Relaxed structures from a DFT study of these cases:
- MoO2Cl2 adsorbed on a full inhibitor layer of butanethiol (bound by BuSH → C4H9S* + ½ H2; 5.7 per nm²) on bare Ru(0001)
- the reaction MoO2Cl2 → MoOCl2* + O* at a full inhibitor layer of butanethiol (bound by BuSH → C4H9S* + ½ H2; 5.7 per nm²) on bare Ru(0001)
- the reaction [C4H9S]* + MoO2Cl2 → Cl* + [C4H9S]MoO2Cl* at a full inhibitor layer of butanethiol (bound by BuSH → C4H9S* + ½ H2; 5.7 per nm²) on bare Ru(0001)
- MoO2Cl2 adsorbed on a full inhibitor layer of butanethiol (bound by BuSH → C4H9S* + ½ H2; 5.7 per nm²), less one molecule per cell, on bare Ru(0001)
- the reaction MoO2Cl2 → MoO2Cl2* (between the inhibitors) at a full inhibitor layer of butanethiol (bound by BuSH → C4H9S* + ½ H2; 5.7 per nm²), less one molecule per cell, on bare Ru(0001)
- the reaction MoO2Cl2 → MoOCl2* + O* at a full inhibitor layer of butanethiol (bound by BuSH → C4H9S* + ½ H2; 5.7 per nm²), less one molecule per cell, on bare Ru(0001)
- the reaction [C4H9S]* + MoO2Cl2 → Cl* + [C4H9S]MoO2Cl* at a full inhibitor layer of butanethiol (bound by BuSH → C4H9S* + ½ H2; 5.7 per nm²), less one molecule per cell, on bare Ru(0001)

They can include metastable forms and reference structures, such as a clean host or a free molecule. Learned potentials proposed many of the starting structures, and made any amorphous part.

A slab (C32Cl2H72MoO2Ru100S8), relaxed in r2SCAN+rVV10 with the first 50 atoms held:
217
Lattice="13.485 0 0 -6.7425 11.6784 0 0 0 27.5" pbc="T T F"
Ru 0 1.557 6
Ru 2.697 1.557 6
Ru 5.394 1.557 6
Ru 8.091 1.557 6
Ru 10.788 1.557 6
Ru -1.349 3.893 6
Ru 1.348 3.893 6
Ru 4.045 3.893 6
Ru 6.742 3.893 6
Ru 9.439 3.893 6
Ru -2.697 6.229 6
Ru 0 6.229 6
Ru 2.697 6.229 6
Ru 5.394 6.229 6
Ru 8.091 6.229 6
Ru -4.046 8.564 6
Ru -1.349 8.564 6
Ru 1.348 8.564 6
Ru 4.045 8.564 6
Ru 6.742 8.564 6
Ru -5.394 10.9 6
Ru -2.697 10.9 6
Ru 0 10.9 6
Ru 2.697 10.9 6
Ru 5.394 10.9 6
Ru 1.348 0.779 8.126
Ru 4.045 0.779 8.126
Ru 6.742 0.779 8.126
Ru 9.439 0.779 8.126
Ru 12.136 0.779 8.126
Ru 0 3.114 8.126
Ru 2.697 3.114 8.126
Ru 5.394 3.114 8.126
Ru 8.091 3.114 8.126
Ru 10.788 3.114 8.126
Ru -1.349 5.45 8.126
Ru 1.348 5.45 8.126
Ru 4.045 5.45 8.126
Ru 6.742 5.45 8.126
Ru 9.439 5.45 8.126
Ru -2.697 7.786 8.126
Ru 0 7.786 8.126
Ru 2.697 7.786 8.126
Ru 5.394 7.786 8.126
Ru 8.091 7.786 8.126
Ru -4.046 10.121 8.126
Ru -1.349 10.121 8.126
Ru 1.348 10.121 8.126
Ru 4.045 10.121 8.126
Ru 6.742 10.121 8.126
Ru 2.686 1.557 10.243
Ru 5.396 1.558 10.234
Ru 8.106 1.554 10.235
Ru 10.783 1.555 10.23
Ru 6.737 3.902 10.245
Ru 9.444 3.894 10.233
Ru -2.692 6.232 10.243
Ru -0.004 6.224 10.217
Ru 5.39 6.241 10.24
Ru 8.079 6.241 10.235
Ru -4.05 8.566 10.238
Ru 4.048 8.566 10.233
Ru -2.704 10.901 10.228
Ru 0.006 10.905 10.24
Ru 2.707 10.91 10.242
Ru 0.005 1.545 10.254
Ru -1.346 3.875 10.254
Ru 1.343 3.88 10.268
Ru 4.047 3.897 10.253
Ru 2.683 6.227 10.255
Ru -1.329 8.554 10.276
Ru 1.333 8.553 10.264
Ru 6.738 8.567 10.268
Ru -5.4 10.905 10.283
Ru 5.403 10.906 10.268
Ru 4.095 0.782 12.276
Ru 6.79 0.786 12.302
Ru 9.466 0.789 12.31
Ru 5.405 3.098 12.313
Ru 10.784 3.132 12.315
Ru 2.715 3.16 12.315
Ru 8.097 3.158 12.286
Ru -1.363 5.437 12.264
Ru 4.035 5.429 12.319
Ru 9.458 5.432 12.296
Ru 1.35 5.451 12.31
Ru 6.756 5.457 12.314
Ru -2.715 7.769 12.31
Ru 2.706 7.768 12.303
Ru 5.406 7.768 12.327
Ru 8.095 7.798 12.311
Ru -4.03 10.129 12.309
Ru -1.342 10.142 12.297
Ru 1.357 10.147 12.31
Ru 4.032 10.118 12.309
Ru 1.459 0.741 12.375
Ru 12.11 0.756 12.382
Ru 0 3.138 12.359
Ru 6.732 10.138 12.36
Ru -0.028 7.811 12.538
S 3.997 8.526 14.012
S -4.068 8.564 14.039
S 5.426 1.468 14.059
S 8.013 4.655 14.084
S -0.221 6.091 14.104
S 0.01 9.518 14.08
S 10.802 1.606 14.182
S 3.531 4.231 14.284
O 1.834 0.899 14.364
O 0.008 3.129 14.426
Mo 0.09 1.336 14.465
Cl 6.473 10.469 14.836
H -2.209 5.281 15.175
H 8.76 0.916 15.283
H 1.463 4.409 15.475
C -1.433 5.956 15.541
H 3.363 11.469 15.537
C 9.813 0.843 15.567
H 3.633 1.26 15.593
H -1.856 6.955 15.647
H -2.028 11.548 15.647
C 4.682 0.963 15.672
H 7.674 2.982 15.739
C 7.409 4.04 15.716
H 6.321 4.125 15.651
C 2.456 4.808 15.673
H 2.419 5.901 15.65
H 7.815 8.237 15.723
C -4.586 8.339 15.792
C 3.815 8.537 15.844
H 0.504 8.097 15.94
C -0.059 9.03 15.859
H 2.785 8.225 16.035
H -4.162 7.379 16.098
H -1.115 8.825 16.052
H 3.939 9.581 16.142
H 4.751 6.628 16.191
H -4.461 10.438 16.247
H 5.826 8.015 16.328
H -0.362 4.423 16.54
H -0.025 11.067 16.473
C 4.818 7.659 16.559
H 1.529 10.274 16.584
C -4.211 9.481 16.717
H 9.082 4.835 16.8
C -0.747 5.419 16.774
C 0.459 10.131 16.758
H 6.438 1.326 16.88
Cl 0.231 1.377 16.927
C 5.363 1.541 16.893
C 10.152 1.502 16.886
H 9.79 2.537 16.888
H 5.267 2.628 16.886
H 3.072 3.173 16.901
C 7.992 4.786 16.898
H 7.63 5.82 16.907
H -3.13 9.48 16.908
H 11.239 1.551 16.996
C 3.022 4.264 16.976
H 0.114 6.048 17.022
H 4.05 4.623 17.115
H -2.525 4.692 17.736
H -2.701 7.227 17.789
H 7.436 9.429 17.8
H 8.476 0.755 18.029
C -1.664 5.319 17.992
C -4.981 9.335 18.029
H 3.124 11.366 17.999
C 9.571 0.742 18.075
H 7.918 3.034 18.142
H 1.202 4.162 18.103
C 4.57 7.719 18.064
H -1.973 11.557 18.11
C 4.734 0.971 18.159
H 3.67 1.228 18.171
C 7.623 4.087 18.205
C 2.187 4.624 18.202
H 2.029 5.708 18.236
H 1.038 7.829 18.25
C 0.2 9.84 18.238
H 6.533 4.077 18.309
H 3.571 7.328 18.279
H 8.656 8.323 18.425
H 4.566 8.77 18.379
H -0.851 9.556 18.368
C -2.124 6.667 18.529
H 5.615 5.901 18.578
H 6.601 7.358 18.701
H -4.778 11.373 18.71
H -1.126 4.776 18.776
H -1.263 7.279 18.808
C 1.11 8.765 18.81
H 2.151 9.09 18.776
H 0.336 10.763 18.808
C 5.602 6.952 18.869
C -4.599 10.363 19.082
H 6.471 1.21 19.443
C 10.053 1.305 19.405
C 5.404 1.45 19.439
H 9.346 4.638 19.393
C 8.259 4.72 19.433
H -2.752 6.558 19.415
H -3.543 10.275 19.353
H 11.141 1.236 19.474
H 9.782 2.357 19.507
H 2.926 3.071 19.516
C 2.83 4.159 19.5
H 8.011 5.78 19.509
H 5.314 2.532 19.551
H 3.829 4.587 19.625
H 5.395 6.998 19.94
H 0.863 8.542 19.85
H -5.189 10.229 19.991
H 9.621 0.765 20.25
H 4.953 0.987 20.318
H 7.922 4.23 20.349
H 2.233 4.45 20.367

A slab (C32Cl2H72MoO2Ru100S8), relaxed in r2SCAN+rVV10 with the first 50 atoms held:
217
Lattice="13.485 0 0 -6.7425 11.6784 0 0 0 27.5" pbc="T T F"
Ru 0 1.557 6
Ru 2.697 1.557 6
Ru 5.394 1.557 6
Ru 8.091 1.557 6
Ru 10.788 1.557 6
Ru -1.349 3.893 6
Ru 1.348 3.893 6
Ru 4.045 3.893 6
Ru 6.742 3.893 6
Ru 9.439 3.893 6
Ru -2.697 6.229 6
Ru 0 6.229 6
Ru 2.697 6.229 6
Ru 5.394 6.229 6
Ru 8.091 6.229 6
Ru -4.046 8.564 6
Ru -1.349 8.564 6
Ru 1.348 8.564 6
Ru 4.045 8.564 6
Ru 6.742 8.564 6
Ru -5.394 10.9 6
Ru -2.697 10.9 6
Ru 0 10.9 6
Ru 2.697 10.9 6
Ru 5.394 10.9 6
Ru 1.348 0.779 8.126
Ru 4.045 0.779 8.126
Ru 6.742 0.779 8.126
Ru 9.439 0.779 8.126
Ru 12.136 0.779 8.126
Ru 0 3.114 8.126
Ru 2.697 3.114 8.126
Ru 5.394 3.114 8.126
Ru 8.091 3.114 8.126
Ru 10.788 3.114 8.126
Ru -1.349 5.45 8.126
Ru 1.348 5.45 8.126
Ru 4.045 5.45 8.126
Ru 6.742 5.45 8.126
Ru 9.439 5.45 8.126
Ru -2.697 7.786 8.126
Ru 0 7.786 8.126
Ru 2.697 7.786 8.126
Ru 5.394 7.786 8.126
Ru 8.091 7.786 8.126
Ru -4.046 10.121 8.126
Ru -1.349 10.121 8.126
Ru 1.348 10.121 8.126
Ru 4.045 10.121 8.126
Ru 6.742 10.121 8.126
Ru 2.686 1.558 10.243
Ru 5.396 1.559 10.235
Ru 8.106 1.554 10.235
Ru 10.783 1.554 10.232
Ru 6.737 3.901 10.244
Ru 9.445 3.894 10.233
Ru -2.692 6.232 10.242
Ru -0.004 6.223 10.217
Ru 5.39 6.242 10.241
Ru 8.079 6.241 10.235
Ru -4.05 8.566 10.238
Ru 4.05 8.566 10.234
Ru -2.704 10.9 10.229
Ru 0.006 10.906 10.24
Ru 2.707 10.91 10.242
Ru 0.005 1.546 10.253
Ru -1.346 3.875 10.255
Ru 1.342 3.881 10.269
Ru 4.047 3.898 10.253
Ru 2.683 6.228 10.255
Ru -1.329 8.554 10.275
Ru 1.333 8.554 10.264
Ru 6.738 8.567 10.269
Ru -5.4 10.906 10.283
Ru 5.403 10.906 10.268
Ru 4.095 0.782 12.276
Ru 6.789 0.786 12.303
Ru 9.466 0.79 12.311
Ru 5.405 3.098 12.313
Ru 10.784 3.129 12.316
Ru 2.716 3.16 12.314
Ru 8.098 3.159 12.286
Ru -1.363 5.438 12.264
Ru 4.035 5.43 12.318
Ru 9.459 5.431 12.296
Ru 1.35 5.45 12.312
Ru 6.755 5.458 12.315
Ru -2.715 7.769 12.31
Ru 2.706 7.769 12.303
Ru 5.405 7.77 12.329
Ru 8.095 7.797 12.311
Ru -4.031 10.129 12.31
Ru -1.343 10.142 12.298
Ru 1.357 10.147 12.31
Ru 4.033 10.118 12.309
Ru 1.459 0.742 12.374
Ru 12.109 0.756 12.381
Ru 0 3.138 12.359
Ru 6.733 10.139 12.359
Ru -0.028 7.811 12.536
S 3.998 8.528 14.013
S -4.068 8.563 14.039
S 5.426 1.467 14.058
S 8.021 4.661 14.082
S -0.215 6.088 14.101
S 0.012 9.516 14.08
S 10.81 1.602 14.187
S 3.538 4.231 14.282
O 1.84 0.9 14.362
O 0.006 3.13 14.427
Mo 0.096 1.338 14.466
Cl 6.479 10.471 14.838
H -2.173 5.227 15.184
H 8.765 0.916 15.286
H 1.472 4.409 15.474
C -1.419 5.93 15.543
H 3.351 11.444 15.507
C 9.819 0.821 15.562
H 3.637 1.265 15.598
H -1.874 6.916 15.637
H -2.031 11.546 15.643
C 4.685 0.962 15.672
H 7.738 2.959 15.719
C 7.456 4.014 15.715
H 6.366 4.082 15.667
C 2.465 4.805 15.674
H 2.431 5.898 15.655
H 7.814 8.244 15.723
C -4.586 8.337 15.792
C 3.846 8.547 15.848
H 0.554 8.093 15.922
C -0.037 9.008 15.854
H -4.17 7.372 16.093
H 2.809 8.272 16.058
H -1.085 8.768 16.051
H 4.015 9.584 16.143
H 4.72 6.605 16.175
H 5.845 7.951 16.291
H -4.449 10.432 16.254
C 4.83 7.632 16.543
H -0.058 11.041 16.483
H -0.306 4.44 16.555
H 1.518 10.292 16.578
C -4.202 9.472 16.72
H 9.132 4.802 16.798
C -0.716 5.427 16.781
C 0.454 10.118 16.759
H 6.45 1.318 16.869
Cl 0.258 1.391 16.927
C 5.375 1.532 16.892
C 10.177 1.45 16.891
H 9.839 2.493 16.91
H 5.277 2.619 16.894
H 3.074 3.161 16.894
C 8.042 4.752 16.9
H 7.679 5.785 16.916
H -3.12 9.465 16.907
H 11.264 1.474 16.996
C 3.032 4.252 16.973
H 0.129 6.081 17.019
H 4.065 4.603 17.107
H -2.457 4.642 17.767
H -2.763 7.156 17.778
H 7.447 9.409 17.808
H 8.489 0.715 18.026
C -1.624 5.311 18.004
C -4.968 9.326 18.035
H 3.122 11.308 17.987
C 9.584 0.687 18.071
H 7.972 2.993 18.132
H 1.219 4.162 18.11
C 4.617 7.696 18.053
H -1.947 11.539 18.103
C 4.755 0.953 18.159
H 3.69 1.206 18.179
C 7.673 4.044 18.202
C 2.208 4.614 18.205
H 2.06 5.7 18.245
H 1.05 7.803 18.235
C 0.213 9.814 18.238
H 6.584 4.03 18.304
H 3.612 7.334 18.289
H 8.679 8.318 18.437
H 4.652 8.746 18.371
H -0.835 9.525 18.378
H 5.616 5.844 18.538
C -2.139 6.649 18.517
H 6.651 7.269 18.635
H 2.174 9.064 18.743
H -4.782 11.37 18.702
H -1.057 4.81 18.796
C 5.645 6.895 18.83
H -1.305 7.312 18.758
C 1.133 8.738 18.795
H 0.352 10.734 18.813
C -4.593 10.364 19.08
H 6.499 1.193 19.434
C 10.073 1.234 19.406
C 5.431 1.428 19.437
H 9.391 4.598 19.398
C 8.303 4.67 19.437
H -2.74 6.532 19.421
H -3.537 10.288 19.352
H 11.161 1.159 19.471
H 9.807 2.287 19.519
H 2.944 3.049 19.503
C 2.854 4.137 19.497
H 8.045 5.726 19.524
H 5.335 2.509 19.557
H 3.856 4.558 19.621
H 0.904 8.515 19.839
H 5.469 6.947 19.907
H -5.181 10.232 19.991
H 9.64 0.688 20.247
H 4.986 0.957 20.317
H 7.969 4.166 20.347
H 2.262 4.425 20.368

A slab (C32H72Ru100S8), relaxed in r2SCAN+rVV10 with the first 50 atoms held:
212
Lattice="13.485 0 0 -6.7425 11.6784 0 0 0 27.5" pbc="T T F"
Ru 0 1.557 6
Ru 2.697 1.557 6
Ru 5.394 1.557 6
Ru 8.091 1.557 6
Ru 10.788 1.557 6
Ru -1.349 3.893 6
Ru 1.348 3.893 6
Ru 4.045 3.893 6
Ru 6.742 3.893 6
Ru 9.439 3.893 6
Ru -2.697 6.229 6
Ru 0 6.229 6
Ru 2.697 6.229 6
Ru 5.394 6.229 6
Ru 8.091 6.229 6
Ru -4.046 8.564 6
Ru -1.349 8.564 6
Ru 1.348 8.564 6
Ru 4.045 8.564 6
Ru 6.742 8.564 6
Ru -5.394 10.9 6
Ru -2.697 10.9 6
Ru 0 10.9 6
Ru 2.697 10.9 6
Ru 5.394 10.9 6
Ru 1.348 0.779 8.126
Ru 4.045 0.779 8.126
Ru 6.742 0.779 8.126
Ru 9.439 0.779 8.126
Ru 12.136 0.779 8.126
Ru 0 3.114 8.126
Ru 2.697 3.114 8.126
Ru 5.394 3.114 8.126
Ru 8.091 3.114 8.126
Ru 10.788 3.114 8.126
Ru -1.349 5.45 8.126
Ru 1.348 5.45 8.126
Ru 4.045 5.45 8.126
Ru 6.742 5.45 8.126
Ru 9.439 5.45 8.126
Ru -2.697 7.786 8.126
Ru 0 7.786 8.126
Ru 2.697 7.786 8.126
Ru 5.394 7.786 8.126
Ru 8.091 7.786 8.126
Ru -4.046 10.121 8.126
Ru -1.349 10.121 8.126
Ru 1.348 10.121 8.126
Ru 4.045 10.121 8.126
Ru 6.742 10.121 8.126
Ru 2.681 1.549 10.248
Ru 8.098 1.545 10.232
Ru 5.392 1.551 10.234
Ru 10.791 1.557 10.23
Ru 4.051 3.881 10.25
Ru -2.699 6.238 10.241
Ru -0.001 6.222 10.227
Ru 5.413 6.238 10.236
Ru 8.083 6.233 10.247
Ru -1.345 8.551 10.239
Ru 4.058 8.565 10.237
Ru 6.744 8.563 10.244
Ru 0.002 10.901 10.244
Ru 2.7 10.904 10.223
Ru 0.002 1.556 10.272
Ru -1.35 3.894 10.253
Ru 1.342 3.887 10.26
Ru 6.737 3.897 10.257
Ru 9.449 3.89 10.256
Ru 2.694 6.231 10.257
Ru -4.045 8.563 10.26
Ru 1.359 8.558 10.256
Ru -5.397 10.901 10.253
Ru -2.698 10.894 10.262
Ru 5.401 10.906 10.257
Ru 12.176 0.744 12.348
Ru 1.341 0.769 12.3
Ru 4.008 0.755 12.323
Ru 6.753 0.776 12.304
Ru 9.431 0.756 12.297
Ru 2.671 3.093 12.33
Ru 5.395 3.101 12.317
Ru 8.072 3.139 12.307
Ru 10.777 3.091 12.326
Ru -1.321 5.442 12.308
Ru 4.068 5.431 12.288
Ru 6.762 5.431 12.334
Ru 9.468 5.437 12.286
Ru 1.404 5.46 12.336
Ru -2.726 7.797 12.339
Ru 0.01 7.806 12.307
Ru 2.707 7.785 12.326
Ru 5.452 7.774 12.327
Ru -4.065 10.144 12.298
Ru -1.367 10.092 12.313
Ru 1.339 10.125 12.317
Ru 4.052 10.106 12.296
Ru 6.773 10.146 12.284
Ru -0.044 3.138 12.366
Ru 8.128 7.821 12.36
S 5.383 1.408 14.037
S 4.136 8.602 14.037
S 10.659 1.529 14.077
S 2.834 4.671 14.067
S 0.099 9.289 14.11
S 7.833 4.512 14.198
S -0.49 4.566 14.283
S -4.007 7.55 14.288
H -4.396 10.696 14.612
H 7.68 9.706 14.964
H 10.684 4.452 15.095
H 5.773 4.35 15.443
H 1.747 8.2 15.405
C -4.845 10.041 15.385
H 8.859 0.909 15.526
H 5.026 10.229 15.514
H 1.369 1.096 15.634
C -1.819 4.467 15.572
C -3.948 8.85 15.613
H -1.398 11.29 15.58
C 5.544 0.676 15.725
C 9.711 1.574 15.684
H 9.347 2.603 15.745
H 6.826 2.949 15.714
C 6.796 4.037 15.662
C 0.731 8.512 15.663
H -2.898 9.143 15.716
C 4.434 9.332 15.708
H 2.184 6.099 15.847
H -1.711 6.579 15.847
H 0.126 7.617 15.818
H -0.115 0.198 15.854
C 2.713 5.144 15.851
H 6.595 0.79 16.009
H -1.665 3.535 16.121
H 3.449 9.64 16.072
H 1.026 3.895 16.249
H 3.743 5.31 16.182
C 0.836 0.444 16.335
H 6.116 8.127 16.251
H 3.58 1.18 16.395
C -1.645 5.68 16.471
H -4.248 8.307 16.518
C -5.102 10.865 16.64
C 4.613 1.311 16.731
H 2.554 3.182 16.727
C 1.994 4.12 16.707
C 5.134 8.392 16.664
H 1.289 10.336 16.657
H 4.788 2.392 16.769
H 7.352 5.748 16.844
H 4.572 7.454 16.75
H 10.771 0.123 16.865
C 10.521 1.187 16.903
H 11.477 1.721 16.911
C 7.362 4.654 16.924
H -0.636 5.666 16.904
C 0.701 9.432 16.864
H 8.414 4.364 17.012
H 9.827 5.96 17.133
H -0.324 9.767 17.056
H -4.148 11.125 17.11
H 0.62 1.022 17.238
H -5.631 10.239 17.37
C -2.679 5.78 17.585
H 2.243 8.333 17.892
H 5.769 10.008 17.936
C 5.295 9.026 18.044
C 4.8 0.717 18.124
C 1.78 4.643 18.127
H -2.752 4.822 18.118
H 1.393 5.667 18.074
H -2.221 7.846 18.053
C 1.241 8.727 18.106
H -2.099 11.311 18.081
H 8.803 0.958 18.183
C 9.761 1.492 18.191
H 9.511 2.559 18.212
H 6.533 3.119 18.183
C 6.625 4.212 18.186
H 5.6 4.604 18.171
H 0.612 7.856 18.317
H 5.842 0.857 18.439
H -0.164 3.744 18.429
H 4.304 9.215 18.473
H 2.743 4.712 18.648
C -2.349 6.891 18.573
H 7.115 7.989 18.584
H 2.816 1.147 18.867
C 0.811 3.78 18.925
H 1.174 2.755 19.013
C 6.11 8.151 18.983
C 3.856 1.335 19.145
H -1.417 6.678 19.104
H 5.642 7.171 19.103
H 1.944 10.494 19.146
H 3.993 2.419 19.195
H -3.136 7.019 19.319
C 1.288 9.638 19.324
H 10.823 0.062 19.431
C 10.559 1.123 19.434
H 11.492 1.691 19.477
H 8.322 4.171 19.53
C 7.342 4.649 19.457
H 7.505 5.728 19.467
H 0.293 10.027 19.556
H 0.66 4.17 19.934
H 6.211 8.598 19.974
H 4.015 0.928 20.144
H 1.658 9.113 20.207
H 9.999 1.327 20.349
H 6.775 4.387 20.352

A slab (C32Cl2H72MoO2Ru100S8), relaxed in r2SCAN+rVV10 with the first 50 atoms held:
217
Lattice="13.485 0 0 -6.7425 11.6784 0 0 0 27.5" pbc="T T F"
Ru 0 1.557 6
Ru 2.697 1.557 6
Ru 5.394 1.557 6
Ru 8.091 1.557 6
Ru 10.788 1.557 6
Ru -1.349 3.893 6
Ru 1.348 3.893 6
Ru 4.045 3.893 6
Ru 6.742 3.893 6
Ru 9.439 3.893 6
Ru -2.697 6.229 6
Ru 0 6.229 6
Ru 2.697 6.229 6
Ru 5.394 6.229 6
Ru 8.091 6.229 6
Ru -4.046 8.564 6
Ru -1.349 8.564 6
Ru 1.348 8.564 6
Ru 4.045 8.564 6
Ru 6.742 8.564 6
Ru -5.394 10.9 6
Ru -2.697 10.9 6
Ru 0 10.9 6
Ru 2.697 10.9 6
Ru 5.394 10.9 6
Ru 1.348 0.779 8.126
Ru 4.045 0.779 8.126
Ru 6.742 0.779 8.126
Ru 9.439 0.779 8.126
Ru 12.136 0.779 8.126
Ru 0 3.114 8.126
Ru 2.697 3.114 8.126
Ru 5.394 3.114 8.126
Ru 8.091 3.114 8.126
Ru 10.788 3.114 8.126
Ru -1.349 5.45 8.126
Ru 1.348 5.45 8.126
Ru 4.045 5.45 8.126
Ru 6.742 5.45 8.126
Ru 9.439 5.45 8.126
Ru -2.697 7.786 8.126
Ru 0 7.786 8.126
Ru 2.697 7.786 8.126
Ru 5.394 7.786 8.126
Ru 8.091 7.786 8.126
Ru -4.046 10.121 8.126
Ru -1.349 10.121 8.126
Ru 1.348 10.121 8.126
Ru 4.045 10.121 8.126
Ru 6.742 10.121 8.126
Ru 5.394 1.548 10.237
Ru 8.086 1.552 10.238
Ru 10.785 1.565 10.246
Ru 1.336 3.889 10.231
Ru 4.053 3.887 10.238
Ru -2.688 6.226 10.235
Ru -0.006 6.227 10.244
Ru 2.697 6.233 10.235
Ru 5.407 6.242 10.232
Ru 8.089 6.226 10.241
Ru -1.332 8.57 10.222
Ru 1.357 8.564 10.249
Ru 4.06 8.582 10.25
Ru -2.705 10.889 10.245
Ru 2.716 10.879 10.247
Ru 5.387 10.916 10.204
Ru 0.005 1.548 10.279
Ru 2.677 1.541 10.257
Ru -1.359 3.9 10.26
Ru 6.747 3.904 10.257
Ru 9.447 3.886 10.251
Ru -4.041 8.579 10.253
Ru 6.748 8.569 10.266
Ru -5.397 10.897 10.261
Ru 0.007 10.902 10.251
Ru 4.069 0.782 12.277
Ru 6.739 0.787 12.313
Ru 9.397 0.774 12.287
Ru 12.135 0.827 12.332
Ru -0.073 3.139 12.335
Ru 2.68 3.123 12.288
Ru 5.391 3.106 12.306
Ru 8.053 3.154 12.334
Ru 4.058 5.439 12.274
Ru 6.752 5.448 12.323
Ru 1.416 5.462 12.307
Ru 9.491 5.485 12.302
Ru -2.655 7.774 12.288
Ru 0.011 7.777 12.277
Ru 2.681 7.788 12.307
Ru 5.434 7.755 12.341
Ru 8.102 7.771 12.336
Ru -1.312 10.073 12.314
Ru 1.345 10.104 12.322
Ru 10.752 3.05 12.366
Ru -1.326 5.421 12.357
Ru -3.956 10.103 12.367
Ru 4.039 10.098 12.429
Ru 6.751 10.08 12.36
Ru 1.369 0.862 12.465
O 5.467 11.006 13.621
S 5.326 1.473 14.088
S 2.81 4.694 14.056
S -3.885 7.034 14.053
S 3.964 8.444 14.097
S 10.182 1.625 14.251
S -0.446 4.462 14.317
S 7.572 4.525 14.276
S 0.03 9.917 14.265
Mo -5.59 10.676 14.353
O -3.925 10.103 14.466
Cl 1.054 1.304 14.86
H -0.582 7.693 15.116
H 1.162 7.995 15.213
H 8.007 1.816 15.281
H 5.385 4.7 15.286
H -2.394 11.395 15.342
C 0.176 8.435 15.385
H 10.925 4.146 15.455
C 4.545 0.756 15.609
C 9.02 1.995 15.644
H -1.525 2.712 15.557
C -1.544 3.799 15.641
C 6.342 4.309 15.635
H 2.701 9.775 15.595
H 4.421 10.234 15.597
H 3.589 1.278 15.686
C 3.725 9.397 15.666
H 6.233 3.245 15.841
C 2.58 5.207 15.81
H 1.58 5.647 15.849
H -2.376 6.456 15.776
C -3.449 6.66 15.796
H 9.129 3.06 15.86
H 9.496 5.735 16.017
H 3.334 5.98 15.968
H 2.026 3.258 16.508
H -3.283 8.684 16.504
Cl 7 10.107 16.481
H 7.09 6.104 16.551
H 8.601 8.007 16.643
H 9.024 0.121 16.701
H 6.32 0.362 16.746
H 3.726 3.631 16.724
C 2.719 4.058 16.788
C 6.882 5.066 16.838
C -3.824 7.766 16.756
C 0.011 8.936 16.814
C 5.349 0.852 16.882
C 9.355 1.153 16.865
H 3.281 7.708 16.921
H 4.986 8.163 16.882
C 3.966 8.561 16.904
H -1.013 9.301 16.949
H 10.442 1.103 16.998
C -1.007 4.243 16.986
H -0.836 5.324 16.979
H 0.665 9.804 16.965
H 5.547 1.897 17.143
H -0.029 3.778 17.144
H 7.843 4.625 17.134
H -0.317 7.01 17.706
H 1.351 7.526 17.736
H 5.034 5.614 17.769
H -2.359 10.827 17.761
C 0.324 7.881 17.868
C 4.583 0.192 18.026
H 7.624 1.727 18.02
H 10.574 4.348 17.968
C 5.94 5.059 18.034
H 3.6 0.666 18.122
C 8.711 1.717 18.132
H 11.385 2.803 18.146
C -1.933 3.884 18.141
H 4.429 10.252 18.143
H 9.012 2.763 18.245
C 2.433 4.505 18.221
C -3.548 7.354 18.2
C 3.756 9.389 18.166
H 2.737 9.789 18.159
H 5.623 4.032 18.254
H 1.432 4.945 18.269
H -2.483 7.122 18.322
H 9.397 6.425 18.416
H 3.126 5.303 18.506
H 1.842 2.55 18.948
H -3.398 9.349 19.042
H 6.918 6.694 19.065
H 8.464 8.681 19.076
H 3.546 2.922 19.197
C 2.541 3.35 19.206
C -3.965 8.428 19.196
C 5.334 0.263 19.347
C 6.579 5.675 19.27
C 0.133 8.396 19.287
H -0.437 11.447 19.271
H 2.023 11.582 19.328
C 9.094 0.944 19.387
C 3.982 8.58 19.435
H -0.893 8.737 19.447
H 10.179 0.935 19.525
C -1.386 4.326 19.491
H -1.224 5.407 19.516
H 3.313 7.715 19.475
H 5.008 8.209 19.479
H 0.797 9.239 19.492
H 5.516 1.3 19.641
H 7.451 5.096 19.587
H -0.428 3.843 19.7
H 0.348 7.619 20.025
H 5.88 5.716 20.108
H 2.324 3.67 20.227
H -3.804 8.102 20.226
H -1.967 11.46 20.153
H 8.644 1.384 20.279
H -2.071 4.074 20.303
H 3.803 9.18 20.33
